Relaxed structures: amorphous Ca67Zr20P13

A learned potential made each cell by melting and quenching, and DFT then relaxed it at 0 K.

A cell of the glass, with its volume free (Ca66P12Zr20), relaxed in r2SCAN:
98
Lattice="15.0678 0 0 0 15.0678 0 0 0 15.0678" pbc="T T T"
Zr 11.48 0.168 0.036
Ca 14.956 0.263 0.332
Ca 7.009 7.379 0.459
Zr 9.788 5.172 0.551
Ca 4.52 1.943 0.658
Zr 12.158 3.108 0.859
Ca 14.908 8.504 0.902
Ca 13.14 11.973 0.984
Ca 3.276 6.493 1.169
Zr 9.4 2 1.263
Ca 10.693 9.108 1.449
Ca 0.086 4.505 1.531
Ca 4.294 10.52 1.502
P 1.668 2.103 1.692
Ca 6.523 14.116 1.985
P 12.917 14.49 2.186
Ca 10.005 13.226 2.259
Ca 6.721 4.067 2.449
Ca 2.701 14.637 2.748
Ca 12.433 6.265 3.179
P 12.934 3.489 3.283
Zr 10.122 3.95 3.314
Ca 1.142 11.24 3.263
Zr 11.53 1.203 3.499
Ca 14.897 1.419 3.842
Ca 8.632 6.977 3.849
Ca 7.678 10.53 3.763
Ca 2.783 3.636 4.08
Zr 8.588 1.107 4.21
Ca 0.899 7.018 4.266
Ca 4.675 7.905 4.439
Ca 13.129 9.562 4.581
P 10.368 14.202 4.813
Ca 13.171 13.446 4.863
Ca 5.18 0.854 4.972
Ca 4.634 11.89 5.248
Zr 7.849 13.8 5.216
P 10.357 2.617 5.433
P 2.368 1.2 5.468
Zr 12.817 3.583 5.894
Ca 6.309 4.583 5.978
P 0.235 4.67 6.182
Ca 10.357 11.686 6.228
P 13.471 1.032 6.493
Ca 1.657 13.775 6.546
Ca 10.913 7.428 6.707
Ca 1.498 9.881 6.668
Zr 10.917 0.626 6.82
Zr 14.031 6.812 7.004
Zr 0.587 2.26 7.11
Ca 2.653 5.916 7.22
Ca 7.291 8.265 7.163
Ca 9.558 4.043 7.542
Ca 7.24 11.911 7.8
Ca 7.561 0.797 7.992
Ca 3.906 2.204 7.954
P 12.207 4.991 8.142
Ca 13.325 10.441 8.41
Ca 13.859 14.26 8.718
Zr 12.761 2.311 8.826
Zr 14.718 4.771 8.842
Ca 4.427 9.643 9.015
Ca 4.43 13.728 9.106
P 10.167 1.74 9.175
Ca 5.703 5.447 9.57
P 0.2 2.366 9.662
Ca 10.183 13.804 9.666
Ca 9.135 6.572 9.84
Ca 1.107 7.936 9.804
Ca 9.886 10.095 9.844
Ca 12.666 7.083 10.257
Ca 1.482 11.725 10.425
Ca 2.325 4.075 10.597
Zr 11.218 4.053 10.628
Ca 8.167 2.865 10.923
Ca 1.605 0.376 11.065
Ca 6.942 12.237 11.399
Zr 11.346 1.193 11.532
Ca 6.783 8.497 11.742
Ca 5.06 1.589 11.811
Zr 13.895 3.13 11.788
Ca 13.562 13.977 12.398
Ca 13.699 9.908 12.524
Zr 8.567 5.486 12.83
Ca 0.814 6.314 12.989
Ca 10.108 8.423 13.111
Ca 3.422 9.183 13.051
Ca 4.957 5.211 13.184
Ca 10.565 12.222 13.21
Zr 10.563 3.164 13.468
Ca 8.211 0.004 13.647
P 12.976 1.643 13.676
Ca 4.329 13.497 13.746
Ca 12.477 5.899 13.841
Ca 1.697 2.858 13.961
Zr 7.593 3.391 14.336
Ca 1.256 11.878 14.409
Ca 7.556 11.063 14.873

A cell of the glass, with its volume free (Ca68P14Zr20), relaxed in r2SCAN:
102
Lattice="15.2046 0 0 0 15.2046 0 0 0 15.2046" pbc="T T T"
Ca 4.778 14.461 0.262
Ca 4.518 10.801 0.474
Ca 10.354 3.442 1.117
Ca 1.943 4.947 1.134
Ca 13.95 6.481 1.197
Ca 11.49 15.18 1.2
Ca 7.286 5.529 1.368
Ca 10.891 8.73 1.632
Ca 7.936 12.557 1.574
Ca 1.696 1.362 1.984
Ca 14.223 10.386 2.071
Ca 4.22 7.63 2.195
Ca 2.191 12.504 2.496
Ca 7.784 1.254 2.666
Ca 7.643 9.255 3.204
Ca 13.085 2.844 3.351
Ca 4.699 3.584 3.429
Ca 14.361 14.241 3.442
P 1.253 6.777 3.5
Ca 11.253 11.99 3.698
Ca 9.942 5.881 3.79
P 10.177 2.932 3.99
Ca 5.186 13.754 4.045
Zr 1.724 9.373 4.151
P 0.155 11.729 4.258
Zr 4.636 10.235 4.403
Zr 0.992 4.384 4.575
Zr 6.517 6.393 4.715
Ca 13.451 6.726 4.653
Zr 7.937 3.689 5.115
Zr 3.555 6.676 5.148
Ca 10.646 0.321 5.253
Ca 2.595 0.731 5.43
Ca 8.097 12.27 5.569
P 13.839 4.121 5.655
Zr 2.522 11.991 5.73
Ca 10.283 8.86 5.93
Ca 13.776 10.004 6.01
Zr 1.019 7.294 6.175
Zr 6.659 9.077 6.431
Ca 6.749 0.821 6.604
Ca 14.486 1.659 6.716
P 2.191 4.9 6.731
P 1.208 9.924 6.748
Ca 11.219 3.774 6.775
Ca 4.984 3.99 6.796
Ca 14.801 13.164 6.896
Zr 5.151 11.678 7.036
P 5.338 6.873 7.129
Zr 3.596 9.089 7.1
P 13.897 7.472 7.387
P 7.825 3.387 7.633
Ca 8.214 6.289 7.638
Zr 14.998 5.159 7.801
Ca 11.102 12.302 7.801
Ca 3.878 14.356 8.47
Zr 3.001 6.351 8.739
Zr 2.141 11.41 8.705
Ca 2.305 2.789 8.883
Zr 0.677 8.564 8.938
Ca 8.46 10.021 9.013
Ca 12.201 0.368 9.211
Ca 7.395 13.468 9.216
Zr 5.691 8.087 9.399
Ca 12.266 8.139 9.529
Ca 8.73 1.727 9.773
P 3.143 9.077 9.752
Ca 6.003 4.323 9.983
Zr 4.942 11.007 9.965
P 0.956 5.178 10.201
Ca 0.678 14.489 10.23
Ca 10.479 4.964 10.446
Ca 13.717 11.443 10.536
Ca 14.392 2.902 10.708
P 4.492 6.514 11.183
P 14.664 8.727 11.283
P 6.88 9.647 11.34
Zr 1.636 10.378 11.448
Zr 1.94 7.425 11.518
Ca 10.359 13.429 11.507
Ca 5.364 0.862 11.641
Ca 7.482 6.916 11.822
Ca 2.821 4.241 12.112
Ca 9.9 9.667 12.109
Ca 14.146 6.05 12.247
Ca 3.519 12.924 12.21
Zr 4.39 9.16 12.262
Ca 11.208 2.209 12.741
Ca 6.993 12.081 12.82
Ca 13.449 14.651 13.079
Ca 7.865 3.65 13.265
Ca 1.836 0.917 13.409
Ca 13.362 9.353 13.657
Ca 10.677 6.29 14.008
Ca 4.68 6.391 14.023
Ca 8.393 0.132 14.174
Ca 0.668 12.422 14.388
Ca 1.674 8.708 14.729
Ca 7.504 8.942 14.741
Ca 14.141 2.95 14.858
Ca 11.049 11.931 14.875
Ca 4.885 2.746 15.065

A cell of the glass, with its volume free (Ca66P12Zr20), relaxed in r2SCAN:
98
Lattice="15.0843 0 0 0 15.0843 0 0 0 15.0843" pbc="T T T"
Ca 13.342 0.904 0.004
Zr 10.123 0.364 0.104
Zr 7.912 13.207 0.093
Ca 13.548 7.305 0.29
Ca 1.697 2.437 0.737
Ca 11.389 12.241 0.846
Ca 7.415 6.177 0.917
Ca 10.318 8.641 1.305
Ca 7.148 9.913 1.379
Ca 4.89 14.952 1.372
Ca 3.019 10.939 1.455
P 5.682 12.253 1.461
Ca 1.623 6.374 1.579
Ca 4.969 3.824 1.714
Ca 0.087 13.239 1.812
Ca 10.41 4.523 1.912
P 9.493 13.854 2.174
Ca 13.899 4.176 2.641
Ca 8.184 1.492 2.668
Ca 13.773 9.885 2.811
Ca 4.554 7.306 3.36
Ca 11.75 14.982 3.447
Ca 7.246 13.257 3.673
Ca 0.207 1.157 4.075
Ca 5.154 10.762 4.215
Ca 10.459 11.381 4.336
Ca 11.841 7.062 4.517
Ca 3.106 13.925 4.51
Ca 1.638 10.108 4.737
Ca 7.256 4.853 4.778
Ca 8.149 8.345 4.805
Ca 2.858 3.968 4.986
Ca 0.466 6.968 5.263
Ca 10.833 3.239 5.352
Ca 14.395 12.79 5.582
Ca 5.82 1.509 5.666
Ca 9.16 15.01 6.403
Ca 14.212 3.871 6.491
Zr 13.207 9.701 6.591
Ca 4.251 7.99 6.948
Ca 7.346 11.402 7.046
Zr 9.938 5.948 7.287
Ca 12.689 0.57 7.423
Zr 10.544 8.701 7.362
Ca 3.094 11.656 7.513
Ca 1.484 0.668 7.684
Zr 8.427 3.431 7.694
Zr 12.928 6.909 7.806
Ca 11.061 12.212 7.84
P 7.338 1.009 8.165
Ca 4.972 14.538 8.398
Ca 5.331 4.355 8.462
Ca 1.818 5.431 8.743
Ca 0.729 9.081 8.675
Zr 11.361 3.883 8.758
Ca 7.437 7.466 8.989
Ca 14.217 12.423 9.324
Zr 12.488 9.451 9.489
Zr 9.532 1.551 9.584
Zr 7.938 14.047 9.869
P 12.23 1.596 9.95
Zr 10.944 6.998 9.988
Ca 9.292 10.438 10.103
Ca 14.217 3.639 10.227
Ca 5.799 11.236 10.341
Zr 9.082 4.663 10.409
Zr 6.532 1.776 10.534
Zr 11.205 14.348 10.582
Ca 2.975 1.915 10.892
Ca 3.819 8.185 10.866
P 11.741 11.721 10.9
Ca 2.385 12.61 10.952
P 11.745 4.814 11.325
Ca 14.034 6.971 11.391
Ca 14.437 0.548 11.451
Zr 5.423 14.351 11.753
P 8.578 2.672 11.889
Zr 11.134 2.322 12.226
Ca 6.222 5.165 12.227
P 7.384 12.813 12.351
Zr 8.529 0.208 12.539
Zr 9.909 12.492 12.782
Ca 2.158 5.156 12.895
Ca 7.829 8.762 12.958
Ca 11.607 9.519 12.954
Ca 13.577 12.594 12.996
P 11.375 14.76 13.066
Ca 1.04 9.687 13.443
Ca 10.345 5.752 13.554
Ca 5.244 1.976 13.696
Ca 13.653 4.074 13.786
Ca 4.996 11.609 13.772
Ca 2.126 14.377 13.937
Zr 8.474 2.984 14.465
Ca 4.365 7.796 14.593
P 9.27 10.742 14.62
P 11.113 2.916 14.802
P 7.5 0.695 15.056

A cell of the glass, with its volume free (Ca68P14Zr20), relaxed in r2SCAN:
102
Lattice="15.1926 0 0 0 15.1926 0 0 0 15.1926" pbc="T T T"
Ca 6.419 10.61 0.159
Ca 4.663 3.786 0.304
Ca 2.828 11.708 0.588
Ca 14.755 13.412 0.698
P 1.249 6.336 0.785
Ca 12.437 9.558 0.773
Zr 0.286 3.752 0.986
P 13.778 1.202 1.143
Ca 9.6 12.4 1.056
Ca 2.726 0.841 1.218
Ca 3.678 7.715 1.19
Ca 8.386 4.256 1.598
P 13.222 4.898 1.664
Ca 5.66 13.875 2.085
Zr 14.451 7.128 2.155
Ca 8.653 8.35 2.617
Ca 12.215 14.21 2.874
Ca 11.98 2.712 2.972
Ca 15.142 10.506 3.129
Ca 8.849 0.554 3.208
Zr 11.577 6.218 3.17
Ca 2.463 4.384 3.469
Ca 15.157 1.353 3.687
Ca 5.668 2.352 3.738
Ca 4.717 10.338 3.679
Ca 2.248 13.414 3.79
Ca 11.427 10.384 4.131
Zr 14.27 5.002 4.434
Ca 5.482 6.641 4.527
Ca 1.565 7.569 4.458
Ca 7.986 12.252 4.491
P 10.66 7.661 5.142
Zr 13.46 7.839 5.078
P 12.845 0.469 5.164
Ca 8.702 5.077 5.37
Ca 14.341 13.339 5.549
Ca 2.759 1.321 5.845
Zr 11.816 5.411 6.063
Ca 4.93 13.489 6.138
Ca 10.999 2.149 6.382
Ca 1.948 10.808 6.43
Ca 10.86 13.628 6.472
Ca 8.951 9.429 6.564
P 0.272 8.638 6.85
Ca 7.424 0.924 6.86
P 13.778 3.9 6.912
Zr 1.263 4.07 6.989
Zr 14.407 1.419 7.234
Ca 5.463 9.9 7.285
Ca 5.001 4.006 7.39
Ca 2.873 7.255 7.399
Ca 13.307 10.384 7.506
Zr 14.458 6.327 7.678
Ca 1.471 14.001 8.208
Ca 11.195 7.38 8.394
P 1.502 1.903 8.502
Ca 6.983 6.885 8.557
Ca 7.589 12.86 8.705
Ca 8.652 3.723 9.009
Zr 12.01 3.962 8.973
Ca 4.126 0.733 9.138
P 1.434 5.622 9.11
P 13.079 1.413 9.381
Zr 14.783 3.663 9.603
Ca 0.842 9.36 9.747
Ca 13.336 13.664 9.747
Ca 3.865 11.989 9.819
Ca 10.369 0.433 9.852
Ca 10.433 10.865 9.925
P 13.293 6.053 9.964
Ca 2.652 3.618 10.603
Zr 0.475 0.786 10.713
Ca 3.859 6.83 10.71
P 2.646 14.349 10.931
Ca 6.978 0.782 11.012
Ca 6.889 9.803 11.058
Zr 0.366 6.25 11.44
Ca 9.364 6.526 11.458
Ca 12.859 8.399 11.805
Zr 12.951 1.819 11.911
Ca 6.097 4.131 11.894
Zr 12.587 4.916 12.112
Ca 0.985 12.668 12.417
P 14.005 14.56 12.471
Ca 8.74 13.112 12.576
Ca 9.709 3.044 12.798
Zr 0.028 3.605 12.805
Ca 3.513 1.104 12.873
Ca 3.65 9.5 12.868
Ca 4.928 13.186 12.935
Ca 12.48 12.116 13.039
Ca 9.58 9.562 13.646
Zr 2.3 5.476 13.852
Zr 15.171 1.022 14.157
Ca 6.611 6.969 14.157
P 2.025 2.841 14.435
Zr 14.245 6.013 14.426
Ca 0.556 8.885 14.395
Ca 11.561 0.145 14.524
Zr 12.812 3.216 14.713
Ca 7.227 0.896 14.812
Ca 10.911 6.242 15.014

A cell of the glass, with its volume free (Ca66P12Zr20), relaxed in r2SCAN:
98
Lattice="15.0083 0 0 0 15.0083 0 0 0 15.0083" pbc="T T T"
Ca 0.795 0.19 0.14
Ca 4.412 5.586 0.109
Zr 13.768 8.334 0.111
Ca 10.389 3.666 0.188
Zr 14.094 11.371 0.382
Zr 9.1 10.296 0.549
P 1.147 9.492 0.574
Ca 4.052 9.195 0.67
Ca 2.739 12.214 0.924
Zr 6.875 12.335 1.651
Ca 8.255 5.903 1.81
Ca 1.511 6.79 1.754
Zr 9.524 13.064 1.897
Ca 2.684 2.84 2.024
Ca 6.619 2.603 2.104
P 7.425 14.884 2.111
Zr 11.854 9.951 2.22
Zr 12.368 13.825 2.187
Ca 12.35 6.317 2.292
P 9.707 8.362 2.347
Ca 13.731 2.37 2.568
Ca 6.76 8.804 3.028
P 13.666 11.755 2.962
Ca 4.43 14.73 3.186
Ca 9.792 1.305 3.307
Ca 0.334 9.623 3.319
Ca 0.642 13.579 3.85
Ca 4.881 5.308 3.941
Ca 4.334 11.321 4.087
Ca 9.346 10.858 4.225
P 10.51 13.675 4.302
Zr 7.523 13.886 4.504
Ca 0.536 5.234 4.754
Ca 9.579 7.299 4.93
Ca 3.171 8.086 5.179
Ca 11.953 4.316 5.449
Ca 1.575 1.759 5.527
Ca 8.215 3.925 5.496
Ca 12.589 11.931 5.498
Ca 12.646 0.498 5.607
Ca 12.816 8.268 5.765
P 8.289 1.005 5.94
Ca 5.36 2.021 5.867
Ca 3.719 13.679 6.719
Ca 6.679 11.151 6.831
Ca 1.13 10.877 6.877
Ca 6.53 7.091 7.074
Ca 9.793 13.497 7.154
Ca 3.286 4.893 7.643
Ca 0.431 7.265 7.84
Zr 6.973 14.895 7.815
Ca 10.044 2.054 8.026
Ca 14.359 3.306 8.102
Ca 9.939 9.586 8.06
Ca 0.177 14.232 8.33
Ca 10.066 5.761 8.374
Ca 3.623 9.031 8.682
Ca 3.42 1.332 9.184
Ca 13.198 11.061 9.305
Ca 6.691 3.731 9.378
P 8.856 14.947 9.586
Ca 4.897 12.351 9.808
Ca 11.882 14.568 10.185
Ca 12.658 7.393 10.294
Zr 1.422 11.633 10.344
Ca 6.925 9.118 10.369
Zr 0.89 8.79 10.942
Ca 0.795 5.324 11.103
Ca 12.322 3.708 11.174
Ca 6.319 0.403 11.311
Ca 4.397 6.417 11.364
Ca 8.848 12.783 11.421
Ca 0.123 1.361 11.458
P 11.757 12.038 11.639
Ca 9.43 1.788 11.717
Zr 3.552 9.801 11.875
Ca 9.326 5.914 12.014
Ca 10.179 9.62 12.143
Ca 2.787 13.82 12.292
Zr 14.172 13.024 12.426
Zr 13.467 10.015 12.537
P 14.327 7.434 12.625
Ca 3.303 2.846 12.798
Zr 1.312 10.871 13.234
Ca 5.924 11.734 13.501
Ca 6.923 3.514 13.554
Zr 12.458 5.978 13.581
Zr 1.798 7.778 13.57
Ca 6.986 8.044 13.923
Ca 12.214 1.04 14.028
Zr 11.206 12.565 14.179
Ca 0.07 4.236 14.48
P 8.552 12.564 14.45
P 11.822 10.103 14.677
Zr 8.531 0.079 14.774
Ca 5.14 0.227 14.829
P 13.416 13.766 14.818
Zr 10.639 7.767 14.899

A cell of the glass, with its volume free (Ca68P14Zr20), relaxed in r2SCAN:
102
Lattice="15.2316 0 0 0 15.2316 0 0 0 15.2316" pbc="T T T"
Ca 11.34 1.953 0.131
Zr 14.742 2.13 0.052
Ca 4 5.929 0.213
Ca 6.994 8.583 0.186
Ca 12.765 8.341 0.454
P 3.273 10.875 0.667
Zr 3.782 15.158 0.669
Zr 9.57 14.559 0.903
Zr 2.527 2.684 1.094
Ca 8.949 4.9 1.327
Zr 8.204 11.874 1.253
P 14.848 12.91 1.353
Zr 5.579 2.827 1.491
Ca 12.075 11.75 1.507
Ca 0.958 9.756 1.64
Zr 6.632 14.666 1.617
Ca 0.672 5.927 1.854
Zr 0.98 15.211 1.996
Ca 12.809 14.957 2.422
Zr 14.37 2.821 2.558
Ca 9.773 8.637 2.645
P 5.986 12.24 2.569
Zr 3.432 12.877 2.645
P 3.253 6.996 2.694
Ca 4.356 9.594 2.811
Ca 8.829 1.736 3.167
Ca 12.428 5.805 3.438
P 6.15 1.295 3.549
P 1.432 2.274 3.544
Zr 3.627 0.862 3.574
Ca 6.099 6.561 3.682
Ca 3.355 4.387 3.878
Zr 0.254 12.5 3.889
P 1.917 10.541 4.192
Ca 9.694 13.207 4.152
Ca 13.57 9.514 4.423
Ca 7.173 10.444 4.48
P 2.03 14.206 4.556
Ca 6.257 14.197 4.994
Ca 14.95 0.574 5.092
Ca 2.074 7.73 5.088
Ca 11.778 2.415 5.201
Ca 0.007 4.199 5.542
Ca 9.38 5.621 5.731
Ca 6.271 3.061 5.771
Ca 3.707 12.019 5.875
P 13.988 12.093 5.961
Ca 10.322 9.624 6.339
Ca 2.674 1.797 6.847
Ca 0.887 10.34 6.884
Ca 11.979 13.841 7.108
Ca 13.248 6.868 7.361
Ca 7.025 7.995 7.413
Ca 4.026 5.671 7.548
Ca 0.769 13.694 7.501
Ca 8.627 0.816 7.557
Ca 7.689 12.142 7.789
Ca 13.162 10.655 8.408
Ca 13.858 1.613 8.503
Ca 10.97 3.736 8.696
Ca 4.676 14.379 8.848
Ca 4.285 9.765 8.865
Ca 0.952 4.388 9.258
Ca 7.422 4.657 9.414
Ca 10.172 7.49 9.535
Ca 0.824 8.167 9.82
Ca 4.308 2.798 10.352
Ca 10.018 11.424 10.422
Ca 1.514 0.593 10.645
Ca 10.49 15.167 10.613
Ca 1.988 11.855 10.751
Ca 13.896 13.441 10.844
Ca 13.228 5.424 11.199
Ca 3.959 6.498 11.274
Ca 6.16 12.133 11.442
Ca 7.029 0.762 11.601
Ca 7.148 8.591 11.626
Ca 12.712 9.076 11.741
Ca 13.52 1.807 12.214
Ca 9.878 3.18 12.303
P 1.015 13.759 12.725
Zr 3.748 14.28 12.797
Ca 1.507 3.976 13.025
Ca 3.794 9.762 13.339
P 9.565 0.488 13.442
Ca 6.594 4.735 13.386
Ca 10.12 6.675 13.353
P 5.389 7.377 13.485
Ca 0.505 7.567 13.459
Ca 11.412 13.526 13.545
Ca 14.574 11.319 13.787
Zr 8.035 13.593 13.824
Zr 4.529 2.035 13.871
Ca 9.912 10.347 13.94
P 7.153 11.058 13.963
Zr 1.658 0.782 14.142
P 5.867 14.887 14.205
Zr 14.344 14.482 14.568
Zr 7.682 1.586 14.921
Ca 13.11 4.938 14.884
Zr 1.94 12.911 15.073
Zr 5.211 12.401 15.153
